Relaxed surfaces of Ti2VO6 (P42/mnm)

Miller indices refer to the conventional cell with roughly a = 4.6 Å, c = 9.0 Å. A slab's termination, or an adsorbate's site, needn't be the most stable one. Unless it was free, the lattice is the bulk crystal's, which may come from another functional.

A (110) slab with H2O added as an adsorbate (2 H, 73 O, 24 Ti and 12 V atoms), relaxed in r2SCAN+U with the first 36 atoms held:
111
Lattice="8.9036 0 0 0 12.8677 0 0 0 23.7483" pbc="T T F"
O 1.464 0 6.101
O 1.454 6.434 6.129
O 4.552 0.001 6.203
O 7.624 0.002 6.208
O 4.537 6.435 6.204
O 7.623 6.436 6.193
O 0.06 1.991 7.216
O 2.948 1.975 7.197
O 6.06 1.985 7.198
O 0.058 4.448 7.224
O 6.058 4.447 7.187
O 2.94 4.46 7.203
V 0.174 6.425 7.178
O 0.057 8.426 7.221
O 2.941 8.407 7.206
O 6.056 8.423 7.185
O 0.061 10.882 7.219
O 2.947 10.891 7.194
O 6.062 10.885 7.199
V 0.199 12.86 7.164
Ti 6.113 0 7.301
Ti 3.151 6.432 7.288
Ti 6.11 6.434 7.293
Ti 3.16 12.865 7.282
Ti 1.551 3.212 7.524
V 4.502 3.219 7.454
Ti 7.452 3.213 7.522
Ti 1.551 9.644 7.524
V 4.502 9.652 7.454
Ti 7.453 9.651 7.522
O 1.387 0.001 8.612
O 1.374 6.435 8.645
O 4.462 -0.001 8.729
O 7.426 0.001 8.724
O 4.454 6.433 8.733
O 7.424 6.435 8.692
O 1.506 3.201 9.35
O 1.525 9.665 9.338
O 4.465 9.674 9.347
O 7.391 9.667 9.343
O 4.469 3.215 9.356
O 7.401 3.2 9.35
Ti 1.451 0.038 10.605
V 4.442 0.027 10.558
Ti 7.441 0.039 10.567
O 2.976 1.277 10.617
O 8.902 1.326 10.638
V 8.902 3.319 10.571
O 8.896 5.059 10.616
O 2.967 5.161 10.598
V 4.454 6.424 10.611
Ti 1.528 6.52 10.63
Ti 7.383 6.519 10.572
O 2.971 7.727 10.591
O 5.942 7.722 10.646
O 8.896 7.703 10.637
Ti 2.982 9.705 10.614
Ti 5.918 9.714 10.625
V 8.901 9.671 10.635
O 2.958 11.613 10.607
O 5.911 1.274 10.695
Ti 3.029 3.243 10.679
Ti 5.866 3.237 10.688
O 5.945 5.165 10.672
O 5.931 11.613 10.677
O 8.899 11.627 10.672
O 1.466 3.2 11.88
O 4.433 3.232 11.943
O 7.43 3.194 11.88
O 1.518 9.656 11.932
O 4.437 9.661 11.912
O 7.368 9.654 11.938
O 1.486 6.427 12.534
O 4.432 6.483 12.517
O 1.495 0.014 12.586
O 7.534 6.434 12.646
O 4.415 12.82 12.594
O 7.444 0.016 12.72
Ti 1.446 3.211 13.683
Ti 7.368 3.209 13.679
Ti 1.459 9.651 13.732
Ti 7.349 9.652 13.731
V 4.402 9.66 13.793
Ti 5.873 12.847 13.772
O 5.948 4.449 13.939
Ti 2.784 6.446 13.939
Ti 5.738 6.444 13.931
Ti 2.792 12.855 13.869
O 2.902 1.975 14.014
O 5.91 1.97 14.003
O 8.854 1.968 14.03
O 2.869 4.43 13.965
O 8.848 4.424 14.01
V 4.408 3.219 14.148
V 8.692 6.443 14.071
O 2.86 8.419 14.087
O 5.939 8.412 14.08
O 8.847 8.427 14.05
O 2.871 10.905 14.092
O 5.94 10.916 14.069
O 8.851 10.903 14.052
V 8.757 12.862 14.201
O 4.368 6.344 15.049
O 1.289 6.405 15.033
O 1.321 0.021 15.112
O 7.434 6.41 15.141
O 4.424 0.031 15.176
O 7.469 0.019 15.217
H 4.456 0.719 15.849
O 4.425 3.366 15.9
H 4.357 4.278 16.227

A (110) slab with H2O added as an adsorbate (2 H, 73 O, 24 Ti and 12 V atoms), relaxed in r2SCAN+U with the first 36 atoms held:
111
Lattice="8.9036 0 0 0 12.8677 0 0 0 23.7483" pbc="T T F"
O 1.464 0 6.101
O 1.454 6.434 6.129
O 4.552 0.001 6.203
O 7.624 0.002 6.208
O 4.537 6.435 6.204
O 7.623 6.436 6.193
O 0.06 1.991 7.216
O 2.948 1.975 7.197
O 6.06 1.985 7.198
O 0.058 4.448 7.224
O 6.058 4.447 7.187
O 2.94 4.46 7.203
V 0.174 6.425 7.178
O 0.057 8.426 7.221
O 2.941 8.407 7.206
O 6.056 8.423 7.185
O 0.061 10.882 7.219
O 2.947 10.891 7.194
O 6.062 10.885 7.199
V 0.199 12.86 7.164
Ti 6.113 0 7.301
Ti 3.151 6.432 7.288
Ti 6.11 6.434 7.293
Ti 3.16 12.865 7.282
Ti 1.551 3.212 7.524
V 4.502 3.219 7.454
Ti 7.452 3.213 7.522
Ti 1.551 9.644 7.524
V 4.502 9.652 7.454
Ti 7.453 9.651 7.522
O 1.387 0.001 8.612
O 1.374 6.435 8.645
O 4.462 -0.001 8.729
O 7.426 0.001 8.724
O 4.454 6.433 8.733
O 7.424 6.435 8.692
O 1.495 3.207 9.349
O 4.466 3.189 9.348
O 4.463 9.625 9.342
O 7.403 3.206 9.35
O 1.488 9.645 9.355
O 7.415 9.645 9.354
O 2.953 1.249 10.595
O 8.898 1.344 10.625
Ti 3.007 3.141 10.644
V 8.897 3.084 10.586
O 2.972 5.13 10.585
O 5.933 5.134 10.646
O 8.89 5.11 10.605
Ti 1.513 6.308 10.637
Ti 7.391 6.307 10.576
V 4.448 6.413 10.632
O 2.952 7.692 10.591
O 8.892 7.789 10.628
V 8.901 9.526 10.619
Ti 2.988 9.567 10.617
Ti 5.906 9.568 10.622
O 8.897 11.535 10.613
O 2.971 11.559 10.572
O 5.931 11.562 10.644
Ti 1.516 12.744 10.641
Ti 7.391 12.743 10.577
V 4.447 12.844 10.616
O 5.946 1.246 10.677
Ti 5.883 3.135 10.659
O 5.95 7.69 10.653
O 1.463 3.242 11.859
O 4.426 3.198 11.916
O 7.423 3.234 11.866
O 4.434 9.628 11.9
O 1.479 9.657 11.892
O 7.407 9.658 11.892
O 1.476 6.422 12.526
O 4.429 6.426 12.501
O 1.478 12.826 12.515
O 4.424 12.814 12.504
O 7.525 6.429 12.628
O 7.526 12.833 12.65
Ti 1.427 3.232 13.681
Ti 7.347 3.222 13.685
Ti 1.438 9.656 13.721
Ti 7.344 9.654 13.712
V 4.386 9.636 13.791
O 5.991 1.932 13.918
O 2.792 1.959 13.94
V 4.395 3.189 13.92
Ti 2.759 12.862 13.944
Ti 5.742 12.857 13.916
O 8.832 1.98 14.016
O 5.938 4.449 14.027
O 8.828 4.451 14.023
Ti 2.753 6.425 13.971
Ti 5.726 6.426 13.96
O 5.94 8.402 14.037
O 8.831 8.416 14.02
V 8.67 0.007 14.09
O 2.819 4.438 14.08
V 8.67 6.438 14.067
O 2.832 8.413 14.052
O 2.856 10.879 14.073
O 5.927 10.893 14.054
O 8.831 10.872 14.058
O 1.276 0.002 15.041
O 1.259 6.435 15.045
O 4.341 6.421 15.044
O 4.359 0.112 15.057
O 7.412 6.43 15.139
O 7.415 0.002 15.158
H 4.413 1.675 15.883
O 4.46 2.664 15.965
H 3.7 2.937 16.49

A (110) slab with H2O added as an adsorbate (2 H, 73 O, 24 Ti and 12 V atoms), relaxed in r2SCAN+U with the first 36 atoms held:
111
Lattice="8.9036 0 0 0 12.8677 0 0 0 23.7483" pbc="T T F"
O 1.464 0 6.101
O 1.454 6.434 6.129
O 4.552 0.001 6.203
O 7.624 0.002 6.208
O 4.537 6.435 6.204
O 7.623 6.436 6.193
O 0.06 1.991 7.216
O 2.948 1.975 7.197
O 6.06 1.985 7.198
O 0.058 4.448 7.224
O 6.058 4.447 7.187
O 2.94 4.46 7.203
V 0.174 6.425 7.178
O 0.057 8.426 7.221
O 2.941 8.407 7.206
O 6.056 8.423 7.185
O 0.061 10.882 7.219
O 2.947 10.891 7.194
O 6.062 10.885 7.199
V 0.199 12.86 7.164
Ti 6.113 0 7.301
Ti 3.151 6.432 7.288
Ti 6.11 6.434 7.293
Ti 3.16 12.865 7.282
Ti 1.551 3.212 7.524
V 4.502 3.219 7.454
Ti 7.452 3.213 7.522
Ti 1.551 9.644 7.524
V 4.502 9.652 7.454
Ti 7.453 9.651 7.522
O 1.387 0.001 8.612
O 1.374 6.435 8.645
O 4.462 -0.001 8.729
O 7.426 0.001 8.724
O 4.454 6.433 8.733
O 7.424 6.435 8.692
O 1.507 3.202 9.349
O 7.401 3.201 9.349
O 1.525 9.667 9.338
O 4.465 9.676 9.347
O 7.391 9.669 9.342
O 4.469 3.216 9.356
Ti 1.45 0.04 10.605
V 4.442 0.028 10.559
Ti 7.441 0.04 10.568
O 2.977 1.278 10.615
O 8.902 1.327 10.636
V 8.902 3.318 10.571
O 8.897 5.059 10.616
O 2.967 5.162 10.599
V 4.455 6.424 10.613
Ti 1.528 6.522 10.63
Ti 7.384 6.52 10.573
O 2.972 7.728 10.588
O 5.943 7.724 10.644
O 8.896 7.704 10.634
Ti 2.982 9.705 10.615
Ti 5.918 9.714 10.626
V 8.901 9.671 10.634
O 2.958 11.615 10.609
O 5.911 1.276 10.693
Ti 3.027 3.245 10.679
Ti 5.866 3.238 10.688
O 5.945 5.165 10.672
O 5.931 11.614 10.677
O 8.9 11.629 10.673
O 1.465 3.197 11.878
O 4.433 3.232 11.942
O 7.43 3.191 11.878
O 1.518 9.655 11.931
O 4.437 9.662 11.911
O 7.369 9.655 11.937
O 1.488 6.434 12.532
O 4.433 6.486 12.513
O 1.493 0.023 12.587
O 7.535 6.437 12.645
O 4.416 12.825 12.596
O 7.442 0.022 12.719
Ti 1.445 3.212 13.683
Ti 7.368 3.209 13.678
Ti 1.46 9.651 13.732
Ti 7.348 9.653 13.731
V 4.401 9.662 13.793
Ti 5.875 12.85 13.775
O 5.952 4.455 13.927
Ti 2.78 6.445 13.94
Ti 5.738 6.444 13.928
Ti 2.793 12.857 13.87
O 2.904 1.981 14.022
O 5.909 1.974 14.01
O 8.853 1.969 14.03
O 2.861 4.437 13.951
O 8.848 4.426 14.009
O 8.851 10.907 14.049
V 4.407 3.228 14.142
V 8.689 6.445 14.073
O 2.862 8.423 14.09
O 5.937 8.415 14.079
O 8.846 8.43 14.052
O 2.87 10.909 14.087
O 5.94 10.919 14.066
V 8.759 12.863 14.2
O 4.368 6.339 15.05
O 1.288 6.408 15.033
O 1.322 0.023 15.112
O 7.431 6.413 15.143
O 4.421 0.03 15.177
O 7.469 0.019 15.214
H 4.45 0.712 15.855
O 4.427 3.431 15.887
H 4.385 4.362 16.164

A (110) slab (72 O, 24 Ti and 12 V atoms, net moment 2 μB), relaxed in r2SCAN+U with the first 36 atoms held:
108
Lattice="8.9036 0 0 0 12.8677 0 0 0 23.7483" pbc="T T F"
O 1.464 0 6.101
O 1.454 6.434 6.129
O 4.552 0.001 6.203
O 7.624 0.002 6.208
O 4.537 6.435 6.204
O 7.623 6.436 6.193
O 0.06 1.991 7.216
O 2.948 1.975 7.197
O 6.06 1.985 7.198
O 0.058 4.448 7.224
O 6.058 4.447 7.187
O 2.94 4.46 7.203
V 0.174 6.425 7.178
O 0.057 8.426 7.221
O 2.941 8.407 7.206
O 6.056 8.423 7.185
O 0.061 10.882 7.219
O 2.947 10.891 7.194
O 6.062 10.885 7.199
V 0.199 12.86 7.164
Ti 6.113 0 7.301
Ti 3.151 6.432 7.288
Ti 6.11 6.434 7.293
Ti 3.16 12.865 7.282
Ti 1.551 3.212 7.524
V 4.502 3.219 7.454
Ti 7.452 3.213 7.522
Ti 1.551 9.644 7.524
V 4.502 9.652 7.454
Ti 7.453 9.651 7.522
O 1.387 0.001 8.612
O 1.374 6.435 8.645
O 4.462 -0.001 8.729
O 7.426 0.001 8.724
O 4.454 6.433 8.733
O 7.424 6.435 8.692
O 4.463 3.227 9.344
O 1.503 9.654 9.348
O 1.484 3.213 9.356
O 7.413 3.211 9.356
O 4.46 9.659 9.361
O 7.398 9.656 9.351
V 4.444 0.034 10.639
Ti 7.446 0.036 10.568
O 2.974 1.294 10.589
O 8.895 1.339 10.647
Ti 2.983 3.234 10.619
Ti 5.902 3.226 10.627
V 8.896 3.31 10.623
O 8.889 5.061 10.635
O 2.962 5.157 10.593
V 4.448 6.421 10.638
Ti 7.377 6.511 10.574
O 2.972 7.733 10.607
O 8.888 7.704 10.645
Ti 2.931 9.713 10.562
Ti 5.96 9.718 10.572
O 2.968 11.589 10.6
Ti 1.46 0.037 10.68
O 5.932 1.291 10.673
O 5.944 5.16 10.664
Ti 1.522 6.516 10.65
O 5.935 7.729 10.66
V 8.893 9.673 10.673
O 5.937 11.59 10.671
O 8.894 11.614 10.655
O 1.474 3.21 11.904
O 4.428 3.226 11.911
O 7.404 3.214 11.905
O 1.512 9.658 11.943
O 4.424 9.658 11.962
O 7.351 9.653 11.952
O 1.522 0 12.545
O 4.437 0.004 12.523
O 1.49 6.431 12.539
O 4.43 6.43 12.519
O 7.519 6.433 12.659
O 7.511 12.864 12.704
Ti 1.429 3.21 13.728
Ti 7.326 3.215 13.719
V 4.381 9.65 13.684
Ti 1.43 9.652 13.743
Ti 7.342 9.65 13.745
V 4.376 3.219 13.795
Ti 2.751 0.009 14.012
Ti 5.7 0.009 13.981
O 5.928 4.459 14.05
Ti 2.745 6.42 13.986
Ti 5.698 6.424 13.983
O 8.822 8.425 14.034
V 8.628 0.018 14.124
O 2.828 1.988 14.076
O 5.924 1.975 14.054
O 8.816 1.98 14.071
O 2.822 4.446 14.065
O 8.819 4.449 14.056
V 8.645 6.41 14.087
O 2.907 8.443 14.055
O 5.844 8.435 14.06
O 2.91 10.852 14.071
O 5.844 10.862 14.068
O 8.82 10.874 14.053
O 4.333 0.02 15.081
O 4.328 6.409 15.07
O 1.256 6.459 15.051
O 1.259 12.84 15.066
O 7.393 6.454 15.163
O 7.387 12.846 15.205

A (110) slab with NH3 added as an adsorbate (3 H, 1 N, 72 O, 24 Ti and 12 V atoms), relaxed in r2SCAN+U with the first 36 atoms held:
112
Lattice="8.9036 0 0 0 12.8677 0 0 0 23.7483" pbc="T T F"
O 1.464 0 6.101
O 1.454 6.434 6.129
O 4.552 0.001 6.203
O 7.624 0.002 6.208
O 4.537 6.435 6.204
O 7.623 6.436 6.193
O 0.06 1.991 7.216
O 2.948 1.975 7.197
O 6.06 1.985 7.198
O 0.058 4.448 7.224
O 6.058 4.447 7.187
O 2.94 4.46 7.203
V 0.174 6.425 7.178
O 0.057 8.426 7.221
O 2.941 8.407 7.206
O 6.056 8.423 7.185
O 0.061 10.882 7.219
O 2.947 10.891 7.194
O 6.062 10.885 7.199
V 0.199 12.86 7.164
Ti 6.113 0 7.301
Ti 3.151 6.432 7.288
Ti 6.11 6.434 7.293
Ti 3.16 12.865 7.282
Ti 1.551 3.212 7.524
V 4.502 3.219 7.454
Ti 7.452 3.213 7.522
Ti 1.551 9.644 7.524
V 4.502 9.652 7.454
Ti 7.453 9.651 7.522
O 1.387 0.001 8.612
O 1.374 6.435 8.645
O 4.462 -0.001 8.729
O 7.426 0.001 8.724
O 4.454 6.433 8.733
O 7.424 6.435 8.692
O 1.497 3.214 9.349
O 4.464 3.197 9.347
O 7.406 3.214 9.349
O 4.463 9.632 9.342
O 1.488 9.651 9.355
O 7.414 9.652 9.354
O 2.953 1.254 10.587
O 8.897 1.347 10.619
Ti 3.009 3.145 10.65
V 8.899 3.086 10.583
O 2.972 5.135 10.595
O 8.891 5.114 10.612
Ti 1.513 6.314 10.638
Ti 7.392 6.313 10.575
V 4.448 6.42 10.629
O 2.954 7.697 10.584
O 5.952 7.694 10.65
O 8.891 7.795 10.623
V 8.899 9.533 10.618
Ti 2.986 9.573 10.617
Ti 5.904 9.575 10.622
O 8.897 11.537 10.619
O 2.973 11.564 10.582
Ti 1.516 12.75 10.648
Ti 7.389 12.748 10.577
V 4.446 12.851 10.62
O 5.947 1.251 10.669
Ti 5.88 3.14 10.655
O 5.935 5.14 10.651
O 5.93 11.566 10.652
O 1.464 3.231 11.862
O 4.432 3.192 11.913
O 7.419 3.229 11.863
O 4.434 9.63 11.9
O 1.479 9.657 11.891
O 7.406 9.658 11.891
O 1.478 6.443 12.523
O 4.432 6.443 12.501
O 1.479 12.848 12.517
O 4.423 12.846 12.509
O 7.529 6.44 12.634
O 7.525 12.852 12.65
Ti 1.425 3.235 13.683
Ti 7.35 3.238 13.676
Ti 1.437 9.666 13.719
Ti 7.341 9.667 13.71
V 4.385 9.649 13.79
Ti 5.73 0.006 13.939
V 4.389 3.209 13.942
Ti 2.761 0.008 13.958
O 2.787 1.972 14.002
O 5.98 1.959 13.99
O 8.827 1.984 14.021
O 2.82 4.454 14.041
O 5.957 4.471 14.028
O 8.829 4.452 14.034
Ti 2.755 6.44 13.964
Ti 5.727 6.44 13.956
O 5.939 8.412 14.045
O 8.829 8.424 14.03
V 8.665 0.022 14.088
V 8.669 6.459 14.073
O 2.836 8.425 14.06
O 2.847 10.887 14.064
O 5.927 10.902 14.05
O 8.83 10.879 14.05
O 1.267 0 15.044
O 1.264 6.437 15.045
O 4.343 6.414 15.047
O 4.348 0.067 15.055
O 7.414 6.44 15.15
O 7.413 0.007 15.163
N 4.383 2.944 16.076
H 4.313 1.934 16.207
H 5.226 3.273 16.533
H 3.594 3.393 16.528

A (110) slab with NH3 added as an adsorbate (3 H, 1 N, 72 O, 24 Ti and 12 V atoms), relaxed in r2SCAN+U with the first 36 atoms held:
112
Lattice="8.9036 0 0 0 12.8677 0 0 0 23.7483" pbc="T T F"
O 1.464 0 6.101
O 1.454 6.434 6.129
O 4.552 0.001 6.203
O 7.624 0.002 6.208
O 4.537 6.435 6.204
O 7.623 6.436 6.193
O 0.06 1.991 7.216
O 2.948 1.975 7.197
O 6.06 1.985 7.198
O 0.058 4.448 7.224
O 6.058 4.447 7.187
O 2.94 4.46 7.203
V 0.174 6.425 7.178
O 0.057 8.426 7.221
O 2.941 8.407 7.206
O 6.056 8.423 7.185
O 0.061 10.882 7.219
O 2.947 10.891 7.194
O 6.062 10.885 7.199
V 0.199 12.86 7.164
Ti 6.113 0 7.301
Ti 3.151 6.432 7.288
Ti 6.11 6.434 7.293
Ti 3.16 12.865 7.282
Ti 1.551 3.212 7.524
V 4.502 3.219 7.454
Ti 7.452 3.213 7.522
Ti 1.551 9.644 7.524
V 4.502 9.652 7.454
Ti 7.453 9.651 7.522
O 1.387 0.001 8.612
O 1.374 6.435 8.645
O 4.462 -0.001 8.729
O 7.426 0.001 8.724
O 4.454 6.433 8.733
O 7.424 6.435 8.692
O 4.441 3.214 9.336
O 7.421 3.21 9.347
O 4.463 9.65 9.344
O 1.493 3.212 9.361
O 1.49 9.653 9.354
O 7.41 9.657 9.354
O 2.961 1.273 10.601
O 8.895 1.332 10.636
V 0.01 3.249 10.643
Ti 5.882 3.176 10.566
O 8.889 5.074 10.623
O 2.96 5.155 10.605
O 5.943 5.158 10.643
Ti 1.543 6.418 10.642
V 4.448 6.435 10.627
Ti 7.355 6.417 10.576
O 2.958 7.715 10.589
O 5.948 7.711 10.65
O 8.89 7.806 10.618
V 8.898 9.595 10.618
Ti 2.988 9.667 10.617
Ti 5.905 9.678 10.627
O 8.895 11.533 10.627
O 2.961 11.584 10.583
V 4.444 12.864 10.635
Ti 7.43 12.861 10.565
O 5.942 1.271 10.655
Ti 2.935 3.181 10.683
O 5.944 11.586 10.66
Ti 1.476 12.854 10.665
O 1.466 3.211 11.925
O 4.45 3.219 11.879
O 7.392 3.216 11.861
O 4.433 9.65 11.903
O 1.478 9.659 11.893
O 7.405 9.656 11.897
O 4.431 6.444 12.508
O 1.458 6.454 12.521
O 1.491 12.843 12.53
O 4.437 12.852 12.508
O 7.525 6.447 12.624
O 7.523 12.846 12.672
Ti 7.345 3.217 13.666
Ti 1.429 9.657 13.719
Ti 7.34 9.656 13.718
V 4.409 3.22 13.751
V 4.386 9.649 13.794
Ti 1.458 3.217 13.875
Ti 5.711 0.003 13.974
O 2.88 1.975 14.004
O 5.934 1.97 14.032
O 8.793 1.971 14.003
O 2.866 4.464 14.011
O 5.934 4.464 14.032
O 8.802 4.457 14
Ti 2.759 6.447 13.96
Ti 5.718 6.433 13.965
O 5.936 8.408 14.048
O 8.831 8.419 14.039
Ti 2.751 12.858 13.985
V 8.638 0.008 14.089
V 8.666 6.435 14.059
O 2.834 8.421 14.055
O 2.838 10.878 14.071
O 5.932 10.893 14.053
O 8.832 10.882 14.066
O 1.265 6.407 15.04
O 1.266 0.046 15.061
O 4.332 0 15.067
O 4.332 6.433 15.053
O 7.413 6.43 15.141
O 7.402 0.004 15.182
N 1.381 3.125 16.112
H 1.246 2.152 16.376
H 2.234 3.461 16.544
H 0.617 3.682 16.48

A (110) slab with NH3 added as an adsorbate (3 H, 1 N, 72 O, 24 Ti and 12 V atoms), relaxed in r2SCAN+U with the first 36 atoms held:
112
Lattice="8.9036 0 0 0 12.8677 0 0 0 23.7483" pbc="T T F"
O 1.464 0 6.101
O 1.454 6.434 6.129
O 4.552 0.001 6.203
O 7.624 0.002 6.208
O 4.537 6.435 6.204
O 7.623 6.436 6.193
O 0.06 1.991 7.216
O 2.948 1.975 7.197
O 6.06 1.985 7.198
O 0.058 4.448 7.224
O 6.058 4.447 7.187
O 2.94 4.46 7.203
V 0.174 6.425 7.178
O 0.057 8.426 7.221
O 2.941 8.407 7.206
O 6.056 8.423 7.185
O 0.061 10.882 7.219
O 2.947 10.891 7.194
O 6.062 10.885 7.199
V 0.199 12.86 7.164
Ti 6.113 0 7.301
Ti 3.151 6.432 7.288
Ti 6.11 6.434 7.293
Ti 3.16 12.865 7.282
Ti 1.551 3.212 7.524
V 4.502 3.219 7.454
Ti 7.452 3.213 7.522
Ti 1.551 9.644 7.524
V 4.502 9.652 7.454
Ti 7.453 9.651 7.522
O 1.387 0.001 8.612
O 1.374 6.435 8.645
O 4.462 -0.001 8.729
O 7.426 0.001 8.724
O 4.454 6.433 8.733
O 7.424 6.435 8.692
O 1.477 3.213 9.348
O 4.487 3.196 9.337
O 4.463 9.63 9.343
O 7.412 3.212 9.362
O 1.488 9.649 9.355
O 7.415 9.651 9.354
O 2.955 1.253 10.576
O 8.897 1.343 10.631
Ti 3.013 3.139 10.554
V 8.883 3.084 10.64
O 2.973 5.133 10.582
O 8.89 5.112 10.623
Ti 1.513 6.31 10.64
Ti 7.391 6.311 10.576
V 4.447 6.416 10.623
O 2.953 7.695 10.586
O 8.892 7.79 10.622
V 8.9 9.526 10.616
Ti 2.987 9.572 10.617
Ti 5.905 9.573 10.622
O 8.898 11.537 10.62
O 2.971 11.561 10.582
Ti 7.393 12.743 10.573
V 4.448 12.848 10.623
O 5.946 1.249 10.676
Ti 5.954 3.135 10.688
O 5.934 5.139 10.658
O 5.95 7.692 10.651
O 5.93 11.564 10.652
Ti 1.516 12.749 10.654
O 1.489 3.223 11.854
O 4.418 3.202 11.878
O 7.419 3.214 11.924
O 4.435 9.63 11.901
O 1.476 9.654 11.891
O 7.408 9.655 11.89
O 1.48 6.442 12.525
O 4.423 6.445 12.503
O 4.419 12.845 12.507
O 1.486 12.851 12.522
O 7.53 6.449 12.633
O 7.528 12.843 12.652
Ti 1.425 3.225 13.663
Ti 1.434 9.661 13.718
Ti 7.346 9.666 13.709
V 4.354 3.214 13.75
V 4.382 9.649 13.79
Ti 7.313 3.237 13.859
Ti 5.715 12.863 13.945
Ti 2.761 0.005 13.979
O 2.827 1.983 14.038
O 5.899 1.962 13.986
O 8.862 1.961 13.981
O 2.835 4.448 14.043
O 5.902 4.475 13.994
O 8.854 4.456 13.998
Ti 2.754 6.435 13.97
Ti 5.714 6.454 13.95
O 5.939 8.412 14.046
O 8.826 8.418 14.037
O 5.933 10.896 14.047
V 8.665 0.028 14.074
V 8.669 6.446 14.065
O 2.833 8.422 14.058
O 2.84 10.88 14.059
O 8.827 10.88 14.055
O 1.26 6.431 15.048
O 1.265 12.865 15.049
O 4.343 0.006 15.054
O 4.341 6.435 15.051
O 7.413 6.404 15.146
O 7.412 0.048 15.166
N 7.402 3.117 16.099
H 7.545 2.143 16.352
H 8.17 3.669 16.468
H 6.556 3.443 16.551

A (110) slab with NH3 added as an adsorbate (3 H, 1 N, 72 O, 24 Ti and 12 V atoms), relaxed in r2SCAN+U with the first 36 atoms held:
112
Lattice="8.9036 0 0 0 12.8677 0 0 0 23.7483" pbc="T T F"
O 1.464 0 6.101
O 1.454 6.434 6.129
O 4.552 0.001 6.203
O 7.624 0.002 6.208
O 4.537 6.435 6.204
O 7.623 6.436 6.193
O 0.06 1.991 7.216
O 2.948 1.975 7.197
O 6.06 1.985 7.198
O 0.058 4.448 7.224
O 6.058 4.447 7.187
O 2.94 4.46 7.203
V 0.174 6.425 7.178
O 0.057 8.426 7.221
O 2.941 8.407 7.206
O 6.056 8.423 7.185
O 0.061 10.882 7.219
O 2.947 10.891 7.194
O 6.062 10.885 7.199
V 0.199 12.86 7.164
Ti 6.113 0 7.301
Ti 3.151 6.432 7.288
Ti 6.11 6.434 7.293
Ti 3.16 12.865 7.282
Ti 1.551 3.212 7.524
V 4.502 3.219 7.454
Ti 7.452 3.213 7.522
Ti 1.551 9.644 7.524
V 4.502 9.652 7.454
Ti 7.453 9.651 7.522
O 1.387 0.001 8.612
O 1.374 6.435 8.645
O 4.462 -0.001 8.729
O 7.426 0.001 8.724
O 4.454 6.433 8.733
O 7.424 6.435 8.692
O 7.406 3.2 9.349
O 1.525 9.666 9.338
O 4.464 9.674 9.347
O 7.391 9.665 9.343
O 1.502 3.199 9.35
O 4.467 3.215 9.35
Ti 1.445 0.039 10.599
V 4.444 0.027 10.558
Ti 7.437 0.042 10.571
O 0.001 1.327 10.642
O 2.974 1.276 10.622
V 8.903 3.322 10.572
O 8.892 5.06 10.616
O 2.967 5.161 10.59
V 4.454 6.42 10.616
Ti 1.532 6.518 10.631
Ti 7.385 6.522 10.57
O 2.97 7.727 10.595
O 8.899 7.702 10.642
Ti 2.982 9.707 10.613
Ti 5.918 9.713 10.626
V 8.9 9.671 10.634
O 2.959 11.614 10.612
O 5.911 1.275 10.687
Ti 3.03 3.241 10.681
Ti 5.861 3.239 10.682
O 5.948 5.166 10.67
O 5.941 7.723 10.651
O 5.931 11.613 10.673
O 8.897 11.627 10.67
O 1.469 3.227 11.888
O 4.436 3.233 11.925
O 7.425 3.189 11.881
O 1.516 9.656 11.929
O 4.437 9.662 11.912
O 7.367 9.662 11.939
O 1.499 6.403 12.539
O 4.423 6.465 12.518
O 1.477 0.006 12.588
O 7.537 6.434 12.648
O 4.432 12.822 12.6
O 7.433 0.026 12.72
Ti 1.443 3.214 13.691
Ti 7.361 3.214 13.676
Ti 1.455 9.648 13.727
Ti 7.347 9.655 13.731
V 4.404 9.654 13.793
Ti 2.816 12.84 13.836
Ti 5.891 12.849 13.805
O 2.918 1.974 13.949
O 5.932 4.447 13.944
Ti 5.73 6.438 13.938
O 8.863 1.976 14.032
O 8.837 4.428 14.019
Ti 2.778 6.447 13.957
O 8.843 8.43 14.046
O 5.93 1.969 14.074
O 2.86 4.411 14.098
V 8.682 6.441 14.075
O 2.853 8.419 14.085
O 5.942 8.414 14.07
O 2.874 10.905 14.081
O 5.937 10.92 14.089
O 8.856 10.906 14.052
V 4.398 3.205 14.175
V 8.784 12.86 14.196
O 1.277 6.42 15.042
O 4.364 6.391 15.049
O 1.338 0.031 15.104
O 7.426 6.412 15.148
O 4.399 0.046 15.184
O 7.49 0.014 15.215
H 4.368 0.814 15.768
N 4.477 3.248 16.016
H 5.316 3.04 16.544
H 3.906 3.936 16.496
